Relaxed point defects in YBiAl2O6 (Pmn21)

Each is one defect in a periodic cell, named by the atoms that it adds and removes. Nearby atoms may have rearranged, and its site needn't be the most stable one. Unless it was free, the lattice is the bulk crystal's, which may come from another functional.

One interstitial Li atom (Al16Bi8LiO48Y8, charge +1), loosely relaxed in r2SCAN:
81
Lattice="0 0 -10.5164 7.4662 5.3572 -5.2582 7.4662 -5.3572 -5.2582" pbc="T T T"
O 11.173 -1.22 -18.032
O 13.337 0.128 -17.217
O 9.074 2.941 -16.888
O 8.953 -2.428 -16.758
O 11.22 1.425 -16.215
Al 9.363 1.403 -15.79
Bi 11.15 -1.533 -15.718
Al 13.053 1.331 -15.739
O 7.45 1.393 -15.484
O 7.493 -4.246 -15.422
Li 8.095 -2.653 -14.964
O 12.764 -0.168 -14.612
O 9.599 -0.136 -14.641
O 9.707 -2.931 -14.257
O 9.667 2.471 -14.257
O 7.484 -1.441 -13.745
O 7.468 3.977 -13.572
Al 5.659 -1.372 -13.206
Y 11.188 1.085 -13.205
Al 9.349 3.992 -13.164
Al 9.302 -1.341 -13.148
Al 13.038 -1.325 -13.148
Bi 7.462 1.547 -13.111
Al 5.576 3.986 -13.146
Bi 7.417 -3.985 -12.927
O 3.775 -1.228 -12.85
O 11.164 -1.209 -12.803
O 5.93 0.133 -12.026
O 9.015 0.149 -11.993
O 13.326 0.194 -12.001
O 5.965 -2.489 -11.639
O 8.958 -2.468 -11.627
O 5.938 2.872 -11.642
O 9.012 2.876 -11.643
O 3.761 1.386 -11.008
O 11.185 1.385 -10.94
Al 1.98 1.207 -10.561
Al 5.59 1.344 -10.551
Y 7.477 4.237 -10.561
Al 9.326 -4.003 -10.493
Bi 3.766 -1.547 -10.542
Bi 11.17 -1.48 -10.505
Y 7.457 -1.07 -10.535
Al 9.328 1.347 -10.537
Al 13.07 1.332 -10.501
O 7.457 -4.16 -10.164
O 7.457 1.254 -10.178
O 2.208 -0.201 -9.376
O 5.34 -0.18 -9.395
O 9.566 -0.17 -9.365
O 12.759 -0.173 -9.346
O 5.296 -2.898 -8.981
O 5.291 2.455 -8.994
O 9.612 2.459 -8.997
O 9.602 -2.899 -8.942
O 7.459 3.951 -8.306
O 7.449 -1.376 -8.236
Y 11.168 1.081 -7.958
Al 5.572 -1.355 -7.914
Al 9.322 -1.344 -7.867
Y 3.75 1.072 -7.922
Bi 7.463 1.62 -7.939
Bi 7.464 -3.813 -7.821
O 3.738 -1.233 -7.523
O 9.069 0.222 -6.751
O 5.797 0.26 -6.787
O 1.587 0.149 -6.724
O 5.848 2.96 -6.362
O 5.91 -2.42 -6.317
O 3.696 1.458 -5.663
Y 7.354 -0.757 -5.536
Al 5.542 1.451 -5.278
Y 7.458 4.222 -5.316
Bi 3.767 -1.564 -5.226
O 5.355 -0.137 -4.168
O 2.145 -0.171 -4.117
O 5.269 -2.921 -3.735
O 5.263 2.48 -3.729
Y 3.749 1.058 -2.746
Al 1.889 -1.336 -2.647
O 1.626 0.17 -1.519

One interstitial Li atom (Al16Bi8LiO48Y8, charge -1), loosely relaxed in r2SCAN:
81
Lattice="0 0 -10.5164 7.4662 5.3572 -5.2582 7.4662 -5.3572 -5.2582" pbc="T T T"
Y 11.193 0.962 -18.343
O 13.315 0.2 -17.303
Bi 11.19 -1.052 -16.076
O 11.189 1.682 -16.132
Al 9.378 -3.951 -15.767
Al 9.311 1.433 -15.786
O 7.462 1.207 -15.477
O 7.483 -4.075 -15.423
O 9.582 -0.117 -14.632
O 12.799 -0.123 -14.637
Li 11.193 -2.331 -14.183
O 5.397 2.388 -14.24
O 9.566 2.449 -14.209
O 9.58 -3.002 -14.107
O 7.462 -1.402 -13.607
O 7.459 3.955 -13.544
Al 5.603 -1.348 -13.154
Y 11.189 1.131 -13.236
Bi 7.435 1.526 -13.154
Al 5.627 3.983 -13.211
Bi 7.527 -3.79 -13.139
Al 9.289 -1.302 -13.123
Al 13.092 -1.303 -13.12
Al 9.302 3.957 -13.138
O 3.723 -1.172 -12.827
O 11.19 -1.177 -12.824
O 5.887 0.181 -11.997
O 9.025 0.191 -11.997
O 13.357 0.191 -12
O 5.929 -2.401 -11.606
O 8.991 -2.42 -11.587
O 5.867 2.925 -11.627
O 8.997 2.909 -11.584
O 11.191 1.39 -10.957
O 3.724 1.234 -10.944
Bi 3.722 -1.394 -10.562
Y 7.436 -1.013 -10.562
Y 7.429 4.295 -10.607
Al 9.312 -4.001 -10.521
Al 5.603 -3.924 -10.528
Al 5.536 1.404 -10.51
Al 9.313 1.365 -10.514
Bi 11.186 -1.491 -10.431
O 7.451 -4.15 -10.221
O 7.429 1.283 -10.167
O 9.525 -0.181 -9.421
O 12.854 -0.185 -9.426
O 2.094 -0.196 -9.336
O 5.353 -0.2 -9.343
O 9.518 -2.966 -8.987
O 9.668 2.448 -8.968
O 5.349 -2.912 -8.948
O 5.334 2.35 -8.844
O 7.452 -1.402 -8.289
O 7.45 3.953 -8.35
Al 9.285 -1.374 -7.954
O 11.19 -1.421 -7.963
Bi 7.483 -3.83 -7.89
Al 5.611 -1.4 -7.881
Bi 7.386 1.57 -7.88
Al 9.309 4.01 -7.895
Y 3.724 0.844 -7.817
O 3.724 -1.341 -7.534
O 9.066 0.193 -6.781
O 1.638 0.164 -6.737
O 5.812 0.167 -6.741
O 9.04 -2.44 -6.376
O 8.982 2.951 -6.353
O 5.916 -2.447 -6.325
O 5.924 2.942 -6.323
O 3.725 1.435 -5.641
Al 5.601 -3.993 -5.256
Y 7.484 -1.064 -5.349
Al 5.602 1.358 -5.263
Y 7.481 4.345 -5.301
Bi 3.724 -1.6 -5.128
O 2.117 -0.182 -4.112
O 5.332 -0.184 -4.117
O 5.246 -2.912 -3.707
Y 3.724 1.128 -2.7
O 1.564 0.178 -1.475

One interstitial Li atom (Al16Bi8LiO48Y8, atomic moments summing to 0.9 μB), loosely relaxed in r2SCAN:
81
Lattice="0 0 -10.5164 7.4662 5.3572 -5.2582 7.4662 -5.3572 -5.2582" pbc="T T T"
O 11.189 -1.321 -18.385
O 13.257 0.177 -17.278
O 9.053 -2.435 -16.886
O 11.19 1.565 -16.174
Bi 11.19 -1.068 -16.084
Al 9.376 -3.958 -15.764
Al 9.303 1.413 -15.787
O 7.46 1.194 -15.471
O 7.49 -4.07 -15.419
O 12.784 -0.154 -14.626
O 9.596 -0.15 -14.621
O 5.346 2.417 -14.248
O 9.58 2.441 -14.23
O 9.584 -2.988 -14.109
Li 11.191 -2.306 -14.149
O 7.453 -1.412 -13.597
O 7.455 3.958 -13.551
Al 5.601 -1.343 -13.151
Y 11.19 1.129 -13.218
Al 5.623 4.002 -13.212
Bi 7.535 -3.785 -13.137
Al 9.274 -1.301 -13.108
Al 13.106 -1.3 -13.107
Bi 7.422 1.528 -13.143
Al 9.3 3.952 -13.148
O 3.724 -1.194 -12.816
O 11.191 -1.177 -12.78
O 5.872 0.186 -11.996
O 9.008 0.193 -11.998
O 13.373 0.196 -12.001
O 5.914 -2.416 -11.609
O 8.98 -2.422 -11.583
O 5.857 2.928 -11.623
O 8.986 2.902 -11.603
O 3.724 1.309 -10.916
O 11.19 1.394 -10.947
Y 7.426 -1.015 -10.562
Y 7.43 4.276 -10.599
Al 9.318 -4.003 -10.52
Al 5.61 -3.944 -10.53
Bi 3.722 -1.451 -10.538
Al 5.538 1.399 -10.506
Al 9.304 1.368 -10.529
Bi 11.188 -1.515 -10.441
O 7.453 -4.164 -10.214
O 7.422 1.288 -10.161
O 5.343 -0.206 -9.355
O 9.532 -0.16 -9.415
O 12.848 -0.163 -9.419
O 2.104 -0.202 -9.349
O 5.335 -2.92 -8.968
O 9.569 -2.937 -8.994
O 9.668 2.468 -8.991
O 5.33 2.366 -8.847
O 7.457 -1.4 -8.294
O 7.46 3.944 -8.339
Al 9.289 -1.356 -7.954
Y 11.19 1.066 -7.955
Bi 7.494 -3.828 -7.885
Al 5.614 -1.405 -7.89
Bi 7.381 1.573 -7.878
Al 9.313 4.014 -7.892
Y 3.724 0.829 -7.841
O 3.724 -1.354 -7.545
O 9.124 0.17 -6.755
O 1.635 0.16 -6.742
O 5.814 0.163 -6.747
O 8.998 2.937 -6.354
O 5.925 -2.452 -6.342
O 5.935 2.938 -6.322
O 3.725 1.431 -5.664
Al 5.61 -3.989 -5.27
Y 7.482 -1.081 -5.34
Al 5.596 1.355 -5.263
Y 7.489 4.342 -5.302
Bi 3.724 -1.576 -5.163
O 2.128 -0.171 -4.106
O 5.32 -0.174 -4.111
O 5.246 -2.892 -3.729
Y 3.724 1.112 -2.67
O 1.578 0.183 -1.475
